Relaxed surfaces of Cs3MgCl5 (I4/mcm)

Miller indices refer to the conventional cell with roughly a = 9.1 Å, c = 14.7 Å. A slab's termination, or an adsorbate's site, needn't be the most stable one. Unless it was free, the lattice is the bulk crystal's, which may come from another functional.

A (101) slab (40 Cl, 24 Cs and 8 Mg atoms), relaxed in r2SCAN+rVV10 with the first 30 atoms held:
72
Lattice="9.7861 0 0 -1.3726 16.0797 0 0 0 31.8453" pbc="T T F"
Cs 7.683 7.864 13.297
Cs 2.103 15.904 13.297
Cl 1.733 2.728 13.593
Cl 5.94 10.768 13.593
Cs 8.369 0.741 13.989
Mg 0.686 4.761 13.989
Cs 2.79 8.781 13.989
Mg 4.893 12.801 13.989
Cl 8.205 4.462 14.386
Cl 2.626 12.502 14.386
Cs 4.826 4.239 14.682
Cs -0.753 12.279 14.682
Cl 1.733 5.699 15.836
Cl 5.94 13.739 15.836
Cl 5.579 7.322 15.923
Cl 0 15.361 15.923
Cl 5.219 0.904 16.009
Cl -0.36 8.944 16.009
Cs 2.126 2.365 17.164
Cs 6.333 10.405 17.164
Cl 8.533 2.141 17.459
Cl 2.953 10.181 17.459
Mg 6.266 1.842 17.856
Cs 8.369 5.862 17.856
Mg 0.686 9.882 17.856
Cs 2.79 13.902 17.856
Cl 5.219 3.875 18.252
Cl -0.36 11.915 18.252
Cs 3.476 6.779 18.548
Cs 7.683 14.819 18.548
Cl 4.321 12.871 8.451
Cl 8.162 14.41 8.479
Cl 3.566 6.364 8.552
Cs 5.085 15.936 9.163
Cs 0.827 8.35 9.354
Cl 7.129 7.841 9.7
Cl 3.014 0.065 9.84
Mg 4.824 7.563 10.085
Mg -0.644 15.711 10.08
Cs 6.811 11.681 10.229
Cl 9.441 1.7 10.396
Cs 2.863 3.506 10.422
Cl 3.777 9.551 10.663
Cs 2.053 12.648 10.707
Cs 7.633 4.5 10.823
Cl 5.634 2.173 11.977
Cl 0.81 6.073 12.047
Cl 4.807 6.21 12.018
Cl -0.022 10.228 11.969
Cl -0.819 14.468 12.074
Cl 5.049 14.241 12.181
Cl 0.531 8.442 19.664
Cl 2.145 0.394 19.827
Cl 6.142 0.53 19.798
Cl 6.398 8.215 19.771
Cl 1.318 4.43 19.868
Cl 5.601 12.455 19.876
Cs 9.105 2.103 21.022
Cs 3.526 10.035 21.138
Cl 1.802 13.132 21.182
Cs 4.089 3.098 21.423
Cl 7.297 4.904 21.449
Cs 8.554 11.002 21.616
Mg 6.223 6.972 21.765
Mg 0.755 15.12 21.76
Cl 3.938 6.538 22.006
Cl 8.236 14.843 22.146
Cs 4.753 14.333 22.491
Cs 0.495 6.747 22.682
Cl 3.386 0.24 23.293
Cl 7.203 8.273 23.366
Cl 1.259 9.812 23.394

A (101) slab (20 Cl, 12 Cs and 4 Mg atoms), relaxed in r2SCAN+rVV10 with the first 15 atoms held:
36
Lattice="9.0739 0 0 -4.537 8.6709 0 0 0 31.7591" pbc="T T F"
Cs -1.456 3.161 13.297
Cl 5.853 0.271 13.593
Mg 0 7.072 13.989
Cs 4.537 7.072 13.989
Cl 1.316 5.202 14.386
Cs 3.081 2.311 14.682
Cl -1.316 7.564 15.836
Cl 0 1.549 15.923
Cl 5.853 4.205 16.009
Cs 5.993 0.787 17.164
Cl 3.221 6.568 17.459
Cs 0 4.698 17.856
Mg 4.537 4.698 17.856
Cl 3.221 2.828 18.252
Cs -3.081 8.608 18.548
Cl 0.085 6.439 8.52
Cl 1.613 0.597 8.648
Cs -2.962 5.685 9.207
Cl 7.616 2.537 9.96
Cs 4.682 0.546 10.199
Mg -0.017 0.719 10.241
Cs 1.69 4.326 10.283
Cl 3.37 7.429 10.724
Cl 1.182 1.251 12.228
Cl 4.534 3.946 12.184
Cl -1.431 6.544 12.278
Cl 5.714 5.163 19.872
Cl 7.806 1.792 19.978
Cl -0.053 7.803 20.077
Cs 3.018 7.076 20.895
Cs 4.418 2.231 21.398
Cl 1.312 4.127 21.702
Mg -0.112 2.272 21.951
Cl 1.194 0.352 22.319
Cs -1.467 6.095 22.52
Cl 7.271 2.785 23.465

A (100) slab (30 Cl, 18 Cs and 6 Mg atoms), relaxed in r2SCAN+rVV10:
54
Lattice="9.0739 0 0 0 14.7784 0 0 0 28.3662" pbc="T T F"
Cs 7.73 0 8.172
Cs 1.344 7.389 8.172
Cl 1.403 2.343 8.337
Cl 7.671 5.046 8.337
Cl 7.671 9.733 8.337
Cl 1.403 12.435 8.337
Cl 4.749 0 9.606
Mg 0 3.695 9.586
Cl 4.325 7.389 9.606
Mg 0 11.084 9.586
Cs 4.537 3.695 9.79
Cs 4.537 11.084 9.79
Cl 7.812 2.249 10.913
Cl 1.262 5.14 10.913
Cl 1.262 9.638 10.913
Cl 7.812 12.529 10.913
Cs 1.584 0 11.013
Cs 7.49 7.389 11.013
Cs 6.03 0 12.743
Cs 3.044 7.389 12.743
Cl 3.217 2.321 12.865
Cl 5.857 5.068 12.865
Cl 5.857 9.71 12.865
Cl 3.217 12.457 12.865
Cl 0 0 14.183
Cs 0 3.695 14.183
Mg 4.537 3.695 14.183
Cl 0 7.389 14.183
Cs 0 11.084 14.183
Mg 4.537 11.084 14.183
Cl 5.857 2.321 15.501
Cl 3.217 5.068 15.501
Cl 3.217 9.71 15.501
Cl 5.857 12.457 15.501
Cs 3.044 0 15.624
Cs 6.03 7.389 15.624
Cs 7.49 0 17.353
Cs 1.584 7.389 17.353
Cl 1.262 2.249 17.453
Cl 7.812 5.14 17.453
Cl 7.812 9.638 17.453
Cl 1.262 12.529 17.453
Cs 4.537 3.695 18.576
Cs 4.537 11.084 18.576
Cl 4.325 0 18.76
Mg 0 3.695 18.781
Cl 4.749 7.389 18.76
Mg 0 11.084 18.781
Cl 7.671 2.343 20.029
Cl 1.403 5.046 20.029
Cl 1.403 9.733 20.029
Cl 7.671 12.435 20.029
Cs 1.344 0 20.194
Cs 7.73 7.389 20.194

A (112) slab (30 Cl, 18 Cs and 6 Mg atoms), relaxed in r2SCAN+rVV10:
54
Lattice="9.7861 0 0 0 12.8324 0 0 0 30.9141" pbc="T T F"
Cs 2.336 1.326 8.434
Cl 5.182 3.328 8.399
Cs 6.783 6.378 8.697
Cl 3.799 7.707 9.696
Cl 3.734 11.459 9.651
Cs 0.805 9.54 9.777
Cl 7.15 9.527 10.01
Cl 9.611 6.345 10.488
Mg 4.862 9.619 10.483
Cl 0.208 0.02 10.573
Mg 4.857 3.261 10.704
Cl 2.594 3.216 11.215
Cs 8.993 3.151 11.463
Cl 5.866 1.414 11.669
Cl 5.918 5.072 11.713
Cl 4.762 9.635 12.816
Cs 7.685 11.712 12.904
Cs 2.775 6.415 12.987
Cs 7.702 7.591 13.074
Cs 2.849 12.819 13.077
Cl 0.891 9.616 13.157
Cl 9.439 1.332 14.515
Cl 9.468 5.043 14.499
Cs 6.363 3.198 14.701
Cl 2.983 3.163 15.017
Mg 0.708 3.182 15.439
Cl 5.579 0 15.457
Cl 5.579 6.416 15.457
Mg 0.665 9.651 15.475
Cl 8.176 9.67 15.897
Cs 4.796 9.634 16.213
Cl 1.691 7.789 16.415
Cl 1.72 11.5 16.399
Cs 8.31 0.013 17.838
Cl 0.482 3.216 17.757
Cs 3.457 5.242 17.84
Cs 8.384 6.417 17.927
Cs 3.474 1.121 18.01
Cl 6.396 3.197 18.098
Cl 5.241 7.76 19.201
Cl 5.293 11.418 19.245
Cs 2.166 9.681 19.451
Cl 8.565 9.617 19.699
Mg 6.302 9.571 20.21
Cl 1.165 12.812 20.341
Mg 6.297 3.213 20.432
Cl 1.547 6.487 20.426
Cl 4.009 3.306 20.904
Cs 0.568 3.292 21.137
Cl 7.36 5.126 21.218
Cl 7.425 1.373 21.263
Cs 4.376 6.455 22.217
Cl 5.977 9.505 22.515
Cs 8.823 11.506 22.48

A (310) slab (40 Cl, 24 Cs and 8 Mg atoms), relaxed in r2SCAN+rVV10 with the first 24 atoms held:
72
Lattice="14.7784 0 0 -7.3892 14.3471 0 0 0 28.672" pbc="T T F"
Cl 5.081 2.639 12.069
Cl 9.698 2.639 12.069
Mg 3.695 4.304 12.901
Mg 11.084 4.304 12.901
Cl 5.081 5.969 13.734
Cl 9.698 5.969 13.734
Cs 0 6.146 13.822
Cs 0 10.964 13.929
Cl -5.081 10.875 14.106
Cl 5.081 10.875 14.106
Cl 0 0 14.336
Cs 3.695 0 14.336
Cl 7.389 0 14.336
Cs 11.084 0 14.336
Cl 2.308 3.472 14.566
Cl 12.47 3.472 14.566
Cs 7.389 3.383 14.743
Cs 7.389 8.201 14.85
Cl -2.308 8.378 14.938
Cl 2.308 8.378 14.938
Mg -3.695 10.043 15.771
Mg 3.695 10.043 15.771
Cl -2.308 11.708 16.603
Cl 2.308 11.708 16.603
Cs 7.389 13.429 8.147
Cl 0 2.307 8.423
Cl -2.319 13.702 8.366
Cl 2.319 13.702 8.366
Cl 7.389 3.036 8.692
Cs 3.714 2.627 8.809
Cs 11.064 2.627 8.809
Cs 0 11.051 9.096
Cl -5.02 11.052 9.267
Cl 5.02 11.052 9.267
Mg -3.684 12.789 9.995
Mg 3.684 12.789 9.995
Cl 2.273 0.081 10.84
Cl 12.506 0.081 10.84
Cs 7.389 0.438 10.858
Cs 7.389 5.279 11.034
Cl -2.429 5.143 11.159
Cl 2.429 5.143 11.159
Cl 0 8.695 11.424
Cl 7.389 8.52 11.514
Cs -3.697 8.642 11.624
Cs 3.697 8.642 11.624
Cl -2.243 12.046 11.668
Cl 2.243 12.046 11.668
Cs 0 2.469 11.819
Cs 7.389 11.871 11.855
Cs 7.389 11.896 16.734
Cs 0 2.513 16.81
Cl 5.056 2.219 16.958
Cl 9.722 2.219 16.958
Cs 3.759 5.711 17.045
Cs 11.019 5.711 17.045
Cl 7.389 5.625 17.219
Cl 0 5.913 17.179
Cl 5.057 9.105 17.378
Cl 9.722 9.105 17.378
Cs 0 9.111 17.601
Cs 0 13.989 17.721
Cl -5.306 14.298 18.089
Cl 5.306 14.298 18.089
Mg 3.713 1.498 18.744
Mg 11.065 1.498 18.744
Cl 2.446 3.332 19.447
Cl 12.333 3.332 19.447
Cs 7.389 3.348 19.587
Cl 5.232 0.755 20.309
Cl 9.547 0.755 20.309
Cs 0 1.241 20.596

A (301) slab (40 Cl, 24 Cs and 8 Mg atoms), relaxed in r2SCAN+rVV10 with the first 31 atoms held:
72
Lattice="9.0739 0 0 -4.537 22.6271 0 0 0 29.8861" pbc="T T F"
Cl 1.316 1.616 12.635
Cs 0 18.098 12.721
Mg 4.537 18.098 12.721
Cl 5.853 11.953 12.807
Cl 7.758 4.332 13.191
Cs 3.081 14.186 13.406
Cs 1.456 6.621 13.517
Cl 0 21.717 13.461
Cl -3.221 16.476 13.732
Cl -1.316 8.855 14.116
Mg 0 2.71 14.202
Cs 4.537 2.71 14.202
Cl 3.221 19.192 14.288
Cl 1.316 11.571 14.672
Cl 4.537 6.329 14.943
Cs -3.081 21.425 14.888
Cs -1.456 13.861 14.998
Cl 7.758 1.088 15.214
Cl 1.316 16.094 15.598
Mg 0 9.949 15.684
Cs 4.537 9.949 15.684
Cl 1.316 3.804 15.77
Cl -1.316 18.81 16.154
Cs 7.618 6.037 16.37
Cl 4.537 13.569 16.425
Cs 1.456 21.1 16.48
Cl 1.316 8.327 16.695
Cl 3.221 0.706 17.08
Mg 0 17.188 17.165
Cs 4.537 17.188 17.165
Cl -1.316 11.043 17.251
Cl 2.791 2.504 8.485
Cl 5.814 5.183 8.721
Cs 3.22 7.578 9.07
Mg 4.479 3.562 9.694
Cl 5.942 9.795 9.69
Cs -0.078 4.027 9.959
Cl 3.179 12.478 10.271
Cl 0.19 7.346 10.426
Cs -1.369 22.406 10.487
Cs 5.906 14.714 10.59
Cl 5.877 1.914 10.653
Cl 3.199 17.073 11.148
Mg 4.554 10.865 11.202
Cl 3.307 4.749 11.342
Cs 0.022 10.866 11.438
Cl -3.196 19.756 11.703
Cs 6.061 6.995 11.914
Cl -0.159 14.615 11.902
Cl 3.245 9.192 12.161
Cs 3.047 22.019 12.196
Cl 5.807 3.431 17.595
Cl 4.704 20.748 17.858
Cs 1.489 13.261 17.995
Cs 2.96 5.683 18.071
Cl -1.455 15.629 18.082
Cl 5.751 7.79 18.457
Cs -0.007 1.863 18.582
Cl 1.352 18.334 18.644
Mg 4.551 1.804 18.682
Cl 3.414 10.642 18.966
Cl -0.199 5.222 19.365
Cs -1.396 20.541 19.365
Cl 5.921 0.143 19.533
Cs 6.125 12.778 19.781
Mg 4.568 8.982 20.122
Cs 0.17 9.118 20.091
Cl 3.183 2.845 20.209
Cl 0.12 12.392 20.734
Cs 5.944 5.283 20.898
Cl 3.157 7.38 21.041
Cl 6.171 9.753 21.563

A (110) slab (20 Cl, 12 Cs and 4 Mg atoms), relaxed in r2SCAN+rVV10 with the first 10 atoms held:
36
Lattice="9.7861 0 0 -1.3726 9.6894 0 0 0 28.0636" pbc="T T F"
Cl 8.053 5.754 13.26
Cl 4.567 8.781 13.26
Cs 2.103 2.422 13.457
Cl 0 0 14.606
Cs 6.996 2.422 14.606
Cl 4.207 4.845 14.606
Cs 1.417 7.267 14.606
Cs 6.31 7.267 15.755
Cl 3.846 0.909 15.953
Cl 0.36 3.936 15.953
Cl 0.108 0.125 8.232
Cl 4.099 4.72 8.232
Cs 6.996 2.422 8.468
Cs 1.417 7.267 8.468
Cs 2.103 2.422 9.365
Cl 8.201 5.625 9.477
Cl 4.419 8.909 9.477
Cs 4.992 5.749 11.303
Cs 7.628 8.785 11.303
Mg 4.867 0.022 11.441
Mg -0.661 4.822 11.441
Cl 5.049 2.339 11.467
Cl 8.944 2.505 11.467
Cl 1.608 5.327 11.467
Cl 1.226 9.207 11.467
Cs 0.777 0.895 17.78
Cs 3.429 3.949 17.78
Mg 4.868 0.022 17.879
Cl 7.186 0.396 17.854
Cl 6.807 4.449 17.854
Mg -0.662 4.823 17.879
Cl -0.616 7.17 17.854
Cl 3.45 7.364 17.854
Cl 3.758 0.985 19.641
Cl 0.449 3.859 19.641
Cs 6.31 7.267 19.811

A (211) slab (30 Cl, 18 Cs and 6 Mg atoms), relaxed in r2SCAN+rVV10 with the first 21 atoms held:
54
Lattice="9.7861 0 0 -2.8342 15.8873 0 0 0 28.8345" pbc="T T F"
Cl 4.719 0.822 12.417
Cl 0.86 1.019 12.504
Cl 1.373 8.864 12.461
Cl 1.012 13.009 12.818
Cl 5.219 7.489 13.326
Mg 0.686 3.136 13.439
Cs 4.162 11.08 13.439
Cl 8.205 3.591 13.64
Cs 4.826 3.93 13.789
Cs 7.683 0.089 14.345
Cl 6.952 13.296 14.417
Cs -0.731 10.616 14.49
Cs 2.126 6.775 15.045
Cl -1.253 7.114 15.195
Mg 6.266 7.568 15.396
Cs -0.044 15.512 15.396
Cl 1.733 3.216 15.509
Cl 3.106 13.584 16.016
Cl 6.092 9.686 16.33
Cl 5.579 1.841 16.374
Cl 2.233 9.883 16.417
Cl 7.542 11.752 8.292
Cl 6.705 7.904 8.835
Mg 6.378 10.12 9.443
Cl 0.777 14.684 9.483
Cl 4.097 10.51 9.807
Cs 2.975 2.163 9.889
Cs 0.724 10.999 9.88
Cl 5.503 4.259 10.424
Cs 3.666 7.167 10.374
Cs 7.626 1.808 10.679
Cs -2.159 13.642 11.231
Cl 4.3 14.315 11.164
Mg 2.012 14.582 11.45
Cl 7.379 10.231 11.594
Cs 8.299 6.816 11.724
Cl 1.605 4.657 11.907
Cl 5.257 5.939 16.719
Cl 9.322 0.447 17.188
Cs 8.472 4 17.261
Cl -0.247 12.439 17.32
Mg 2.025 12.023 17.359
Cs 6.256 12.671 18.116
Cl 1.365 6.303 18.218
Cs -0.606 9.028 18.494
Cs 3.335 3.59 18.583
Cl 2.832 0.227 18.886
Cs 3.357 15.542 19.035
Cs 3.962 8.6 19.148
Mg 0.563 0.615 19.336
Cl 3.012 12 19.424
Cl 0.307 2.834 19.955
Cl 6.658 9.983 20.134
Cl 6.323 15.009 20.608

A (102) slab (40 Cl, 24 Cs and 8 Mg atoms), relaxed in r2SCAN+rVV10 with the first 36 atoms held:
72
Lattice="9.0739 0 0 0 23.404 0 0 0 28.7866" pbc="T T F"
Cl 1.316 5.706 12.002
Cs 1.456 9.313 12.041
Cl 7.758 17.408 12.002
Cs 7.618 21.015 12.041
Cl 5.853 0.437 12.717
Cl 3.221 12.139 12.717
Cs 0 2.333 12.961
Mg 4.537 2.333 12.961
Cl 4.537 8.184 12.961
Cs 0 14.035 12.961
Mg 4.537 14.035 12.961
Cl 4.537 19.886 12.961
Cl 5.853 4.229 13.205
Cl 3.221 15.931 13.205
Cs 7.618 7.055 13.88
Cl 7.758 10.662 13.92
Cs 1.456 18.757 13.88
Cl 1.316 22.364 13.92
Cl 3.221 2.188 14.867
Cs 3.081 5.795 14.906
Cl 5.853 13.89 14.867
Cs 5.993 17.497 14.906
Cl 1.316 8.621 15.582
Cl 7.758 20.323 15.582
Cl 0 4.666 15.826
Mg 0 10.517 15.826
Cs 4.537 10.517 15.826
Cl 0 16.368 15.826
Mg 0 22.219 15.826
Cs 4.537 22.219 15.826
Cl 7.758 0.711 16.069
Cl 1.316 12.413 16.069
Cs 5.993 3.537 16.745
Cs 3.081 15.239 16.745
Cl 5.853 7.144 16.785
Cl 3.221 18.846 16.785
Cl 1.886 7.217 8.78
Cl 7.188 18.919 8.78
Cs 6.417 1.481 9.25
Cs 2.657 13.183 9.25
Cl 7.927 4.358 9.41
Cl 1.147 16.06 9.41
Mg 0.197 6.177 9.971
Mg 8.877 17.879 9.971
Cl 9.061 0.123 10.378
Cs 4.624 5.897 10.399
Cl 0.013 11.825 10.378
Cs 4.45 17.599 10.399
Cl 7.653 7.796 10.523
Cl 1.421 19.498 10.523
Cl 3.43 2.493 10.922
Cl 5.643 14.195 10.922
Cs 6.058 10.668 11.01
Cs 3.016 22.37 11.01
Cs 1.521 2.182 17.776
Cs 7.553 13.884 17.776
Cl 7.967 10.357 17.864
Cl 1.106 22.059 17.864
Cl 3.116 5.054 18.264
Cl 5.958 16.756 18.264
Cl 4.55 1.025 18.408
Cs 0.087 6.953 18.388
Cl 4.524 12.727 18.408
Cs 8.987 18.655 18.388
Mg 4.734 6.673 18.815
Mg 4.34 18.375 18.815
Cl 3.39 8.492 19.376
Cl 5.684 20.194 19.376
Cs 1.88 11.369 19.537
Cs 7.194 23.071 19.537
Cl 6.423 5.633 20.007
Cl 2.651 17.335 20.007

A (111) slab (40 Cl, 24 Cs and 8 Mg atoms), relaxed in r2SCAN+rVV10 with the first 32 atoms held:
72
Lattice="12.8324 0 0 -6.4162 16.1112 0 0 0 30.4618" pbc="T T F"
Cs 3.208 14.013 12.706
Cl 1.347 3.383 12.84
Cl 5.07 3.383 12.84
Cl -3.208 8.359 12.971
Cl 3.208 0.099 13.444
Cs -1.149 5.5 13.76
Cs 7.565 5.5 13.76
Cl 0 13.556 13.76
Cl 6.416 13.556 13.76
Cl 3.208 10.902 14.075
Cl 9.624 2.642 14.548
Cl 1.347 7.618 14.679
Cl 5.07 7.618 14.679
Cs -3.208 13.098 14.813
Cs 0 0.834 15.231
Cs 6.416 0.834 15.231
Mg -3.208 8.889 15.231
Mg 3.208 8.889 15.231
Cs 3.208 4.68 15.648
Cl -1.347 10.161 15.783
Cl 7.763 10.161 15.783
Cl 3.208 15.137 15.914
Cl 9.624 6.877 16.386
Cl 0 4.223 16.702
Cl 6.416 4.223 16.702
Cs 1.149 12.278 16.702
Cs 5.267 12.278 16.702
Cl 3.208 1.569 17.018
Cl 3.208 9.42 17.49
Cl -5.07 14.396 17.622
Cl -1.347 14.396 17.622
Cs 9.624 3.765 17.756
Cl -3.208 13.702 8.38
Cl -1.258 10.354 9.125
Cl 7.674 10.354 9.125
Mg -3.208 11.581 9.346
Cs 9.624 7.535 9.713
Cs 0.012 3.468 9.773
Cs 6.405 3.468 9.773
Cl 3.208 1.713 10.013
Cl 0.038 6.629 10.712
Cl 6.378 6.629 10.712
Cs -5.261 14.768 10.916
Cs -1.155 14.768 10.916
Cl 9.624 4.065 11.019
Cl 7.762 0.843 11.625
Cl 11.487 0.843 11.625
Cl -3.208 12.099 11.664
Cs 3.208 6.453 11.901
Mg 3.208 2.103 12.327
Mg 9.624 2.077 12.302
Cs -0.2 10.175 12.548
Cs 6.616 10.175 12.548
Cs 0.191 7.662 18.191
Cs 6.225 7.662 18.191
Mg -3.208 15.66 18.226
Mg 3.208 15.678 18.24
Cl 7.78 0.97 18.461
Cl 11.469 0.97 18.461
Cl 3.208 5.599 18.786
Cl 3.208 13.595 19.212
Cl -0.066 10.733 19.389
Cl 6.482 10.733 19.389
Cs -3.208 11.953 19.629
Cs 1.116 2.844 19.767
Cs 5.3 2.844 19.767
Cl 3.208 0.151 20.437
Cs 3.208 10.433 20.825
Mg 3.208 6.191 21.13
Cl 1.284 7.439 21.364
Cl 5.132 7.439 21.364
Cl 3.208 4.096 22.116

A (103) slab (30 Cl, 18 Cs and 6 Mg atoms), relaxed in r2SCAN+rVV10 with the first 25 atoms held:
54
Lattice="9.0739 0 0 -4.537 15.4873 0 0 0 30.8957" pbc="T T F"
Cl -1.316 9.771 12.519
Cs 3.081 4.805 12.588
Cl 3.221 15.081 12.791
Cl 0 3.525 13.283
Cl 1.316 7.457 13.775
Cs 5.993 2.246 13.978
Cl -3.221 12.767 14.047
Mg 0 9.276 14.366
Cs 4.537 9.276 14.366
Cl 5.853 5.784 14.684
Cs 1.456 0.818 14.753
Cl 1.316 11.094 14.956
Cl 0 15.026 15.448
Cl 3.221 3.47 15.94
Cs 3.081 13.746 16.143
Cl -1.316 8.78 16.212
Cs 0 5.288 16.53
Mg 4.537 5.288 16.53
Cl 7.758 1.796 16.849
Cs -1.456 12.318 16.918
Cl 3.221 7.106 17.12
Cl 4.537 11.038 17.612
Cl -3.221 14.97 18.105
Cs 1.456 9.759 18.307
Cl 5.853 4.793 18.376
Cl 2.593 3.298 9.204
Cl 5.512 0.174 9.354
Mg 4.31 1.997 10.074
Cs -0.216 1.525 10.167
Cs 1.739 8.936 10.434
Cl -3.131 13.89 10.414
Cl 5.958 3.537 10.812
Cl 4.468 7.588 11.43
Cs -1.57 6.297 11.755
Cl 3.033 11.525 11.828
Cl 3.31 1.324 12.128
Mg 4.563 13.242 12.113
Cs -0.043 13.515 12.104
Cs 4.598 1.246 18.412
Mg -0.009 1.295 18.688
Cs 6.047 8.313 18.936
Cl 1.189 13.397 19.102
Cl 1.36 3.074 19.35
Cl -0.089 6.858 19.753
Cl -1.439 10.944 20.106
Cs 2.974 5.851 20.342
Cs 4.621 12.78 20.517
Cl 7.968 0.769 20.68
Mg 0.235 12.335 20.987
Cs 7.558 4.178 21.194
Cl 1.978 10.968 21.711
Cl 4.446 3.388 21.916
Cs 2.089 1.217 22.251
Cl -0.993 13.808 22.295

A (001) slab (40 Cl, 24 Cs and 8 Mg atoms), relaxed in r2SCAN+rVV10:
72
Lattice="12.8324 0 0 0 12.8324 0 0 0 31.1584" pbc="T T F"
Cl 6.416 0 7.979
Cl 0 0 8.22
Cs 5.108 3.033 8.327
Cs 7.724 9.799 8.327
Cs 9.838 1.227 8.446
Cs 2.995 11.606 8.446
Cl 7.71 3.349 10.401
Cl 3.477 5.15 10.411
Cl 9.355 7.682 10.411
Cl 5.123 9.484 10.401
Cl 3.349 1.35 10.637
Cl 11.517 3.333 10.558
Cl 1.316 9.5 10.558
Cl 9.484 11.482 10.637
Cs 0 0 11.756
Mg 9.582 3.398 11.813
Mg 3.251 9.435 11.813
Mg 3.269 3.347 11.857
Mg 9.564 9.485 11.857
Cs 6.416 0 12.024
Cs 0 6.416 12.01
Cs 6.416 6.416 12.216
Cl 9.509 1.491 13.177
Cl 3.323 11.341 13.177
Cl 5.095 3.289 13.324
Cl 1.42 3.363 13.258
Cl 9.562 5.159 13.335
Cl 3.27 7.673 13.335
Cl 7.738 9.544 13.324
Cl 11.413 9.47 13.258
Cl 0 0 15.384
Cs 3.203 1.136 15.416
Cs 9.629 11.697 15.416
Cs 11.676 3.205 15.486
Cs 1.157 9.628 15.486
Cl 6.416 0 15.558
Cl 0 6.416 15.6
Cs 7.573 3.212 15.672
Cs 3.213 5.28 15.742
Cs 9.62 7.552 15.742
Cs 5.26 9.621 15.672
Cl 6.416 6.416 15.775
Cl 9.687 1.257 17.823
Cl 1.321 3.128 17.834
Cl 11.511 9.705 17.834
Cl 3.146 11.576 17.823
Cl 4.996 3.053 17.9
Cl 7.836 9.779 17.9
Cl 9.739 4.925 17.982
Cl 3.093 7.908 17.982
Cs 0 0 18.942
Cs 6.416 0 19.148
Cs 0 6.416 19.135
Mg 9.667 3.019 19.346
Mg 3.148 3.069 19.301
Mg 3.165 9.814 19.346
Mg 9.685 9.763 19.301
Cs 6.416 6.416 19.402
Cl 3.068 5.066 20.521
Cl 9.765 7.767 20.521
Cl 7.732 3.083 20.6
Cl 5.101 9.749 20.6
Cl 2.939 1.266 20.748
Cl 9.893 11.566 20.748
Cl 11.539 3.068 20.757
Cl 1.293 9.765 20.757
Cs 9.411 5.19 22.712
Cs 3.421 7.643 22.712
Cs 1.308 3.383 22.831
Cs 11.524 9.449 22.831
Cl 6.416 6.416 22.939
Cl 0 6.416 23.179
